Relaxed surfaces of CuInHg2S4 (I-42m)

Miller indices refer to the conventional cell with roughly a = 5.7 Å, c = 11.5 Å. A slab's termination, or an adsorbate's site, needn't be the most stable one. Unless it was free, the lattice is the bulk crystal's, which may come from another functional.

A (001) slab (3 Cu, 6 Hg, 3 In and 12 S atoms), relaxed in r2SCAN:
24
Lattice="5.6806 0 0 0 5.6806 0 0 0 31.8296" pbc="T T F"
Hg 0 2.84 8.369
S 4.081 1.18 8.679
S 1.599 4.501 8.679
Cu 0 0 9.958
In 2.84 2.84 10.134
S 1.295 1.338 11.4
S 4.386 4.342 11.4
Hg 2.84 0 12.961
Hg 0 2.84 13.039
S 4.166 1.491 14.599
S 1.515 4.189 14.599
In 0 0 15.915
Cu 2.84 2.84 15.915
S 1.515 1.491 17.23
S 4.166 4.189 17.23
Hg 0 2.84 18.79
Hg 2.84 0 18.869
S 4.386 1.338 20.429
S 1.295 4.342 20.429
In 2.84 2.84 21.696
Cu 0 0 21.872
S 1.599 1.18 23.15
S 4.081 4.501 23.15
Hg 0 2.84 23.46

A (001) slab (3 Cu, 6 Hg, 3 In and 12 S atoms), relaxed in r2SCAN with the first 12 atoms held:
24
Lattice="5.6806 0 0 0 5.6806 0 0 0 30.5139" pbc="T T F"
S 4.178 1.502 11.684
S 1.502 4.178 11.684
In 0 0 13
Cu 2.84 2.84 13
S 1.502 1.502 14.316
S 4.178 4.178 14.316
Hg 2.84 0 15.915
Hg 0 2.84 15.915
S 4.343 1.338 17.514
S 1.338 4.343 17.514
Cu 0 0 18.83
In 2.84 2.84 18.83
In 2.84 2.84 6.497
Cu 0 0 8.263
S 1.493 1.493 8.452
S 4.188 4.188 8.452
Hg 2.84 0 10.078
Hg 0 2.84 10.078
S 1.312 1.312 20.126
S 4.369 4.369 20.126
Hg 2.84 0 21.761
Hg 0 2.84 21.761
S 3.575 2.106 23.195
S 2.106 3.575 23.195

A (101) slab (6 Cu, 12 Hg, 6 In and 24 S atoms), relaxed in r2SCAN:
48
Lattice="5.6806 0 0 0 12.9699 0 0 0 29.6602" pbc="T T F"
S 1.008 4.485 7.561
S 4.183 11.088 7.653
Cu 0.039 12.46 8.189
Hg 2.744 3.626 8.835
S 1.612 0.749 8.879
S 4.186 7.123 8.899
Hg 5.388 9.291 8.907
In 0.048 5.336 9.635
In 2.885 11.749 9.671
S 4.318 3.416 10.593
S 1.454 9.882 10.575
Hg 0.109 1.224 10.855
Hg 2.941 7.772 11.02
S 1.516 5.752 11.633
S 4.361 12.236 11.652
Cu 2.859 3.976 12.306
Cu 0.039 10.489 12.304
S 1.475 2.219 12.852
S 4.367 8.724 12.931
Hg 2.847 0.166 13.527
Hg 0.007 6.601 13.531
S 4.184 4.596 14.08
S 1.363 11.098 14.082
In 0.011 2.74 14.808
In 2.851 9.251 14.852
S 4.204 0.893 15.579
S 1.343 7.395 15.58
Hg 2.847 5.39 16.13
Hg 0.007 11.825 16.134
S 1.527 3.267 16.73
S 4.315 9.772 16.808
Cu 2.88 1.502 17.357
Cu 0.019 8.015 17.355
S 4.356 6.239 18.027
S 1.521 12.725 18.008
Hg 0.101 4.219 18.641
Hg 2.95 10.767 18.805
S 4.295 2.109 19.085
S 1.478 8.575 19.067
In 0.045 0.242 19.99
In 2.888 6.655 20.025
Hg 2.548 2.7 20.753
S 1.345 4.868 20.761
Hg 5.584 8.365 20.825
S 4.452 11.241 20.782
Cu 2.879 12.501 21.471
S 1.343 0.903 22.007
S 3.849 7.506 22.099

A (110) slab (3 Cu, 6 Hg, 3 In and 12 S atoms), relaxed in r2SCAN with the first 8 atoms held:
24
Lattice="7.0797 0 0 -2.5217 6.6153 0 0 0 24.4982" pbc="T T F"
S 3.362 2.561 11.187
Hg 3.54 0 11.303
Hg -1.261 3.308 11.303
S -1.438 5.869 11.419
Cu 0 0 13.311
S -0.01 2.305 13.311
In 2.279 3.308 13.311
S 2.401 5.804 13.311
S 3.25 2.639 7.135
S -1.396 5.84 7.239
Hg 3.36 0.316 7.796
Hg 5.459 3.363 7.796
Cu 2.379 3.238 9.152
S 0.168 2.498 9.293
S 2.283 5.568 9.293
In -2.518 6.613 9.276
S -1.354 5.81 15.117
S 3.426 2.518 15.384
Hg -1.176 3.266 15.474
Hg 1.087 6.551 15.474
In 6.81 0.186 16.835
Cu 1.987 3.509 16.799
S 0.132 2.488 17.507
S 2.28 5.606 17.507

A (102) slab (6 Cu, 12 Hg, 6 In and 24 S atoms), relaxed in r2SCAN:
48
Lattice="5.6806 0 0 0 16.2796 0 0 0 24.8269" pbc="T T F"
S 1.595 11.97 7.007
S 1.574 3.952 7.193
S 1.306 16.266 7.219
S 1.351 8.274 7.269
Hg 2.527 14.107 7.694
Hg 2.515 6.21 7.864
Cu 2.454 10.119 7.851
In 2.573 1.864 7.971
Hg 0.058 12.157 8.942
Hg 0.001 4.121 9.218
Cu 0.177 16.242 9.217
S 4.175 10.163 9.296
In 0.049 8.236 9.368
S 4.455 14.395 9.367
S 4.495 1.845 9.452
S 4.291 6.172 9.648
S 1.526 0.019 11.133
S 1.544 4.268 11.4
S 1.567 8.035 11.368
S 1.316 12.373 11.4
In 2.967 14.23 11.379
Cu 2.886 6.138 11.509
Hg 2.761 10.31 11.504
Hg 2.924 2.147 11.631
Hg 0.084 0.047 13.196
Hg 5.601 8.163 13.323
Cu 0.046 12.335 13.318
In 0.127 4.243 13.448
S 4.156 6.1 13.427
S 4.384 14.205 13.427
S 4.407 10.438 13.459
S 4.366 2.174 13.694
S 1.451 12.301 15.179
S 1.654 0.348 15.375
S 1.615 4.078 15.46
S 1.334 8.31 15.53
In 2.889 10.237 15.459
Cu 3.017 2.231 15.61
Hg 2.841 14.351 15.609
Hg 2.899 6.316 15.884
In 5.414 0.329 16.855
Cu 5.295 8.354 16.976
Hg 5.355 12.263 16.963
Hg 5.367 4.366 17.133
S 4.146 2.207 17.607
S 4.192 10.199 17.558
S 4.415 14.521 17.634
S 4.435 6.503 17.82
